Relaxed surfaces of KZnP (P63/mmc)

Miller indices refer to the conventional cell with roughly a = 4.1 Å, c = 10.2 Å. A slab's termination, or an adsorbate's site, needn't be the most stable one. Unless it was free, the lattice is the bulk crystal's, which may come from another functional.

A (11-23) slab (24 K, 24 P and 24 Zn atoms), relaxed in r2SCAN:
72
Lattice="12.3477 0 0 -4.0076 13.4862 0 0 0 26.0063" pbc="T T F"
K 7.883 6.042 7.725
K 4.128 1.417 7.752
P -1.804 8.02 7.806
P 0.886 1.482 8.138
K 6.237 12.727 8.318
Zn -1.376 6.105 8.744
K 0.061 10.463 8.654
Zn -2.989 12.892 8.804
P 5.616 4.053 8.899
K 1.794 4.487 8.858
P 3.648 10.854 8.892
Zn 4.621 5.871 9.608
Zn 2.577 12.605 9.626
Zn 9.599 8.72 9.773
Zn -0.525 2.103 9.874
P 9.052 11.057 9.994
P -1.22 4.366 10.11
K 8.331 2.51 10.291
K 6.276 9.17 10.252
Zn 2.855 9.605 10.67
P 5.449 0.578 10.842
Zn 4.832 2.898 10.759
P 3.5 7.301 10.854
K 0.192 7.439 11.273
K 2.205 0.772 11.402
P 11.026 0.764 11.627
Zn 7.706 12.014 11.648
Zn 9.732 5.28 11.744
P 9.083 7.517 11.708
K 6.442 5.529 12.245
K 4.401 12.266 12.24
P 1.563 10.316 12.493
P 3.625 3.603 12.608
Zn 2.896 5.802 12.572
Zn 0.869 12.53 12.567
K -1.852 10.43 12.923
K 0.173 3.748 13.083
Zn 9.8 1.648 13.44
Zn 7.772 8.376 13.434
P 7.044 10.575 13.399
P 9.106 3.863 13.513
K 6.268 1.912 13.766
K 4.227 8.649 13.762
P 1.586 6.662 14.298
Zn 0.937 8.898 14.262
Zn 2.962 2.165 14.358
P -0.357 13.414 14.38
K -3.884 13.406 14.604
K -1.871 6.739 14.733
P 9.227 0.114 15.164
P 7.169 6.878 15.152
Zn 5.837 11.28 15.248
Zn 7.814 4.573 15.336
K 2.338 11.668 15.715
K 4.393 5.009 15.754
P -0.459 9.812 15.897
P 1.616 3.121 16.013
Zn -1.154 12.076 16.132
Zn 1.069 5.458 16.233
Zn 8.092 1.573 16.381
Zn 6.048 8.307 16.398
P 7.02 3.324 17.115
K 8.874 9.691 17.148
P 5.053 10.125 17.108
Zn 1.31 1.286 17.202
Zn -0.303 8.074 17.262
K 10.608 3.715 17.352
K 4.432 1.451 17.688
P -2.565 12.696 17.868
P 0.125 6.158 18.2
K 2.785 8.136 18.282
K 6.541 12.761 18.255
